Relaxed structures: Pm-3n Cr3Si(110) on Immm Rb2PtS2(011)

4 cells of Cr3Si(110) on 5 of Rb2PtS2(011), with [1-1-2] along [51-1]; the film is strained by +1.9% and −3.5% in the plane and +0.7% along its normal. The learned potential PET-MAD placed the film on the substrate, for up to three pairs of terminations. DFT then relaxed up to 6 Å on each side of the interface, with the rest of the substrate held and the rest of the film rigid, and the same atoms of each slab alone.

The interface (96 Cr, 20 Pt, 40 Rb, 40 S and 32 Si atoms), relaxed in r2SCAN+rVV10:
228
Lattice="-9.1037 -6.0955 0 9.1037 -6.0955 0 0 0 50.4" pbc="T T F"
Rb -0.003 -10.524 7.397
Rb -5.465 -4.429 7.397
Rb -1.823 -4.429 7.397
Rb 1.818 -4.429 7.397
Rb 5.46 -4.429 7.397
S -5.467 -7.806 7.902
S -1.826 -7.806 7.902
S 1.816 -7.806 7.902
S 5.457 -7.806 7.902
S -0.005 -1.711 7.902
Pt -7.289 -6.911 9.134
Pt -3.648 -6.911 9.134
Pt -0.006 -6.911 9.134
Pt 3.635 -6.911 9.134
Pt 7.277 -6.911 9.134
S -0.006 -12.067 10.341
S -5.468 -5.971 10.341
S -1.827 -5.971 10.341
S 1.815 -5.971 10.341
S 5.456 -5.971 10.341
Rb -1.824 -9.305 10.96
Rb 1.817 -9.305 10.96
Rb -3.645 -3.21 10.96
Rb -0.004 -3.21 10.96
Rb 3.638 -3.21 10.96
Rb -7.283 -6.228 13.162
Rb -3.642 -6.228 13.162
Rb 0 -6.228 13.162
Rb 3.642 -6.228 13.162
Rb 7.283 -6.228 13.162
S -3.641 -9.562 13.734
S 0 -9.562 13.734
S 3.642 -9.562 13.734
S -1.821 -3.466 13.734
S 1.821 -3.466 13.734
Pt -1.821 -8.652 14.96
Pt 1.821 -8.652 14.96
Pt -3.642 -2.557 14.96
Pt 0 -2.557 14.96
Pt 3.642 -2.557 14.96
S -3.642 -7.743 16.186
S 0 -7.743 16.186
S 3.642 -7.743 16.186
S -1.821 -1.647 16.186
S 1.821 -1.647 16.186
Rb 0 -11.077 16.758
Rb -5.462 -4.981 16.758
Rb -1.821 -4.981 16.758
Rb 1.821 -4.981 16.758
Rb 5.462 -4.981 16.758
Rb -5.462 -7.997 18.995
Rb -1.821 -7.997 18.995
Rb 1.821 -7.997 18.995
Rb 5.462 -7.997 18.995
Rb 0 -1.902 18.995
S -7.283 -5.236 19.567
S -3.642 -5.236 19.567
S 0 -5.236 19.567
S 3.641 -5.236 19.567
S 7.283 -5.236 19.567
Pt 0 -10.422 20.793
Pt -5.462 -4.326 20.793
Pt -1.821 -4.326 20.793
Pt 1.821 -4.326 20.793
Pt 5.462 -4.326 20.793
S -1.821 -9.512 22.019
S 1.821 -9.512 22.019
S -3.642 -3.417 22.019
S 0 -3.417 22.019
S 3.642 -3.417 22.019
Rb -7.283 -6.75 22.591
Rb -3.642 -6.751 22.591
Rb 0 -6.751 22.591
Rb 3.642 -6.75 22.591
Rb 7.283 -6.75 22.591
Rb 0 -9.763 24.807
Rb -5.462 -3.669 24.812
Rb -1.819 -3.68 24.828
Rb 1.82 -3.682 24.831
Rb 5.462 -3.67 24.815
S -5.457 -6.985 25.362
S -1.812 -6.995 25.382
S 1.814 -6.998 25.387
S 5.455 -6.986 25.364
S 0 -0.89 25.361
Pt -7.279 -6.088 26.6
Pt -3.633 -6.104 26.617
Pt 0.001 -6.119 26.646
Pt 3.634 -6.109 26.625
Pt 7.277 -6.09 26.601
S -0.002 -11.309 27.831
S -5.453 -5.229 27.845
S -1.821 -5.269 27.896
S 1.822 -5.279 27.908
S 5.455 -5.236 27.853
Rb -1.832 -8.653 28.325
Rb 1.83 -8.666 28.332
Rb -3.629 -2.494 28.304
Rb 3.631 -2.478 28.305
Rb 0.002 -2.434 28.313
Si -0.092 -10.006 31.34
Si -6.922 -6.936 31.338
Si -2.368 -6.91 31.343
Si 2.18 -6.906 31.344
Si 6.734 -6.932 31.339
Si -4.662 -3.916 31.357
Si -0.097 -3.925 31.383
Si 4.473 -3.918 31.365
Cr -2.367 -9.287 31.984
Cr 2.18 -9.284 31.988
Cr -4.639 -7.639 31.985
Cr -0.094 -7.635 31.986
Cr 4.452 -7.638 31.986
Cr -2.373 -3.208 31.983
Cr 2.184 -3.212 31.983
Cr -0.095 -1.547 31.986
Cr -8.059 -5.42 32.857
Cr -5.79 -5.424 32.865
Cr -3.512 -5.42 32.865
Cr -1.236 -5.425 32.877
Cr 1.047 -5.424 32.877
Cr 3.323 -5.421 32.868
Cr 5.602 -5.425 32.868
Cr 7.873 -5.42 32.857
Cr -0.093 -9.155 33.599
Cr 4.455 -9.155 33.604
Cr -2.37 -7.777 33.603
Cr 2.182 -7.777 33.604
Cr -0.094 -3.06 33.613
Cr 4.46 -3.06 33.607
Cr -2.37 -1.684 33.598
Cr 2.182 -1.685 33.597
Si -2.368 -10.003 34.422
Si 2.18 -10.004 34.422
Si -4.647 -6.933 34.425
Si -0.094 -6.936 34.429
Si 4.459 -6.934 34.426
Si -2.372 -3.906 34.425
Si 2.184 -3.906 34.426
Si -0.094 -0.835 34.422
Cr -0.094 -10.745 35.239
Cr -6.923 -6.191 35.24
Cr -2.371 -6.189 35.242
Cr 2.183 -6.189 35.243
Cr 6.735 -6.19 35.241
Cr -4.647 -4.65 35.241
Cr -0.094 -4.651 35.243
Cr 4.459 -4.651 35.242
Cr -3.507 -8.469 36.007
Cr -1.233 -8.47 36.008
Cr 1.045 -8.469 36.008
Cr 3.319 -8.469 36.008
Cr -3.507 -2.373 36.008
Cr -1.232 -2.372 36.008
Cr 1.044 -2.372 36.007
Cr 3.32 -2.372 36.008
Cr -4.647 -6.192 36.813
Cr -0.095 -6.192 36.813
Cr 4.457 -6.192 36.813
Cr -6.921 -4.649 36.815
Cr -2.369 -4.649 36.815
Cr 2.183 -4.649 36.815
Cr 6.735 -4.649 36.815
Cr -0.095 -0.096 36.813
Si -0.093 -9.992 37.61
Si -6.922 -6.945 37.611
Si -2.37 -6.945 37.611
Si 2.182 -6.945 37.611
Si 6.734 -6.945 37.611
Si -4.645 -3.897 37.61
Si -0.093 -3.897 37.61
Si 4.458 -3.897 37.61
Cr -2.37 -9.224 38.399
Cr 2.182 -9.224 38.399
Cr -4.646 -7.714 38.398
Cr -0.094 -7.714 38.398
Cr 4.458 -7.714 38.398
Cr -2.37 -3.128 38.399
Cr 2.182 -3.128 38.399
Cr -0.094 -1.618 38.398
Cr -8.059 -5.421 39.196
Cr -5.784 -5.42 39.196
Cr -3.507 -5.421 39.196
Cr -1.233 -5.42 39.196
Cr 1.045 -5.421 39.196
Cr 3.319 -5.42 39.196
Cr 5.596 -5.421 39.196
Cr 7.871 -5.42 39.196
Cr -0.094 -9.24 39.969
Cr -2.37 -7.697 39.973
Cr 2.182 -7.697 39.973
Cr -4.646 -3.145 39.969
Cr -0.094 -3.145 39.969
Cr 4.458 -3.145 39.969
Cr -2.37 -1.602 39.973
Cr 2.182 -1.602 39.973
Si -2.37 -10.002 40.728
Si 2.182 -10.002 40.728
Si -4.646 -6.934 40.726
Si -0.094 -6.934 40.726
Si 4.458 -6.934 40.726
Si -2.37 -3.907 40.728
Si 2.182 -3.907 40.728
Si -0.094 -0.838 40.726
Cr -0.095 -10.801 41.733
Cr -6.924 -6.137 41.734
Cr -2.372 -6.137 41.734
Cr 2.18 -6.137 41.734
Cr 6.732 -6.137 41.734
Cr -4.647 -4.706 41.733
Cr -0.095 -4.706 41.733
Cr 4.457 -4.706 41.733
Cr -3.516 -8.472 42.239
Cr -1.226 -8.469 42.24
Cr 1.036 -8.472 42.239
Cr 3.326 -8.469 42.24
Cr -3.516 -2.376 42.239
Cr -1.226 -2.373 42.24
Cr 1.036 -2.376 42.239
Cr 3.325 -2.373 42.24
Cr 2.185 -10.658 43.037
Cr -4.647 -6.28 43.038
Cr -0.095 -6.28 43.038
Cr 4.457 -6.28 43.038
Cr -2.367 -4.563 43.037
Cr 2.185 -4.563 43.037
Cr 6.737 -4.563 43.037
Cr -0.095 -0.184 43.038

The strained slab of Pm-3n Cr3Si(110) alone (96 Cr and 32 Si atoms), relaxed in r2SCAN+rVV10:
128
Lattice="-9.1037 -6.0955 0 9.1037 -6.0955 0 0 0 25.6" pbc="T T F"
Si -0.095 -9.994 6.967
Si -6.923 -6.958 6.967
Si -2.371 -6.958 6.967
Si 2.181 -6.958 6.967
Si 6.733 -6.958 6.967
Si -4.647 -3.898 6.966
Si -0.095 -3.898 6.966
Si 4.457 -3.898 6.966
Cr -2.371 -9.306 7.587
Cr 2.181 -9.306 7.587
Cr -4.647 -7.646 7.588
Cr -0.095 -7.646 7.588
Cr 4.457 -7.646 7.587
Cr -2.371 -3.211 7.588
Cr 2.181 -3.21 7.588
Cr -0.095 -1.55 7.588
Cr -8.061 -5.428 8.464
Cr -5.785 -5.428 8.464
Cr -3.509 -5.428 8.464
Cr -1.233 -5.428 8.464
Cr 1.043 -5.428 8.464
Cr 3.319 -5.428 8.464
Cr 5.595 -5.428 8.464
Cr 7.871 -5.428 8.464
Cr -0.095 -9.164 9.215
Cr 4.457 -9.164 9.215
Cr -2.371 -7.788 9.215
Cr 2.181 -7.788 9.215
Cr -0.095 -3.068 9.215
Cr 4.457 -3.068 9.215
Cr -2.371 -1.692 9.215
Cr 2.181 -1.692 9.215
Si -2.371 -10.01 10.03
Si 2.181 -10.01 10.03
Si -4.647 -6.942 10.029
Si -0.095 -6.942 10.029
Si 4.457 -6.942 10.029
Si -2.371 -3.914 10.03
Si 2.181 -3.914 10.03
Si -0.095 -0.847 10.029
Cr -0.095 -10.756 10.845
Cr -6.923 -6.195 10.845
Cr -2.371 -6.195 10.845
Cr 2.181 -6.195 10.845
Cr 6.732 -6.195 10.845
Cr -4.647 -4.661 10.845
Cr -0.095 -4.661 10.845
Cr 4.457 -4.661 10.845
Cr -3.509 -8.476 11.616
Cr -1.233 -8.476 11.616
Cr 1.043 -8.476 11.616
Cr 3.319 -8.476 11.616
Cr -3.509 -2.38 11.616
Cr -1.233 -2.381 11.616
Cr 1.043 -2.38 11.616
Cr 3.319 -2.381 11.616
Cr -4.648 -6.199 12.418
Cr -0.096 -6.199 12.418
Cr 4.456 -6.199 12.418
Cr -6.922 -4.657 12.42
Cr -2.37 -4.657 12.42
Cr 2.182 -4.657 12.42
Cr 6.734 -4.657 12.42
Cr -0.096 -0.104 12.418
Si -0.095 -10 13.216
Si -6.923 -6.952 13.217
Si -2.371 -6.952 13.217
Si 2.181 -6.952 13.217
Si 6.733 -6.952 13.217
Si -4.646 -3.904 13.216
Si -0.095 -3.904 13.216
Si 4.457 -3.904 13.216
Cr -2.371 -9.232 14.004
Cr 2.18 -9.232 14.004
Cr -4.647 -7.721 14.004
Cr -0.095 -7.721 14.004
Cr 4.457 -7.721 14.004
Cr -2.371 -3.136 14.004
Cr 2.18 -3.136 14.004
Cr -0.095 -1.626 14.004
Cr -8.06 -5.429 14.802
Cr -5.785 -5.428 14.801
Cr -3.509 -5.429 14.802
Cr -1.234 -5.428 14.801
Cr 1.043 -5.429 14.802
Cr 3.318 -5.428 14.801
Cr 5.595 -5.429 14.802
Cr 7.87 -5.428 14.801
Cr -0.095 -9.248 15.575
Cr -2.371 -7.705 15.578
Cr 2.18 -7.705 15.578
Cr -4.647 -3.152 15.575
Cr -0.095 -3.152 15.575
Cr 4.457 -3.152 15.575
Cr -2.371 -1.609 15.578
Cr 2.18 -1.609 15.578
Si -2.371 -10.01 16.333
Si 2.181 -10.01 16.333
Si -4.647 -6.942 16.331
Si -0.096 -6.942 16.331
Si 4.456 -6.942 16.331
Si -2.371 -3.914 16.333
Si 2.181 -3.914 16.333
Si -0.096 -0.846 16.331
Cr -0.096 -10.809 17.338
Cr -6.925 -6.145 17.339
Cr -2.373 -6.145 17.339
Cr 2.179 -6.145 17.339
Cr 6.731 -6.145 17.339
Cr -4.648 -4.713 17.338
Cr -0.096 -4.713 17.338
Cr 4.456 -4.713 17.338
Cr -3.517 -8.479 17.845
Cr -1.228 -8.476 17.846
Cr 1.034 -8.479 17.845
Cr 3.324 -8.476 17.846
Cr -3.517 -2.384 17.845
Cr -1.228 -2.381 17.846
Cr 1.034 -2.384 17.845
Cr 3.324 -2.381 17.846
Cr 2.184 -10.666 18.642
Cr -4.648 -6.287 18.643
Cr -0.096 -6.287 18.643
Cr 4.456 -6.287 18.643
Cr -2.368 -4.57 18.642
Cr 2.184 -4.57 18.642
Cr 6.736 -4.57 18.642
Cr -0.096 -0.192 18.643
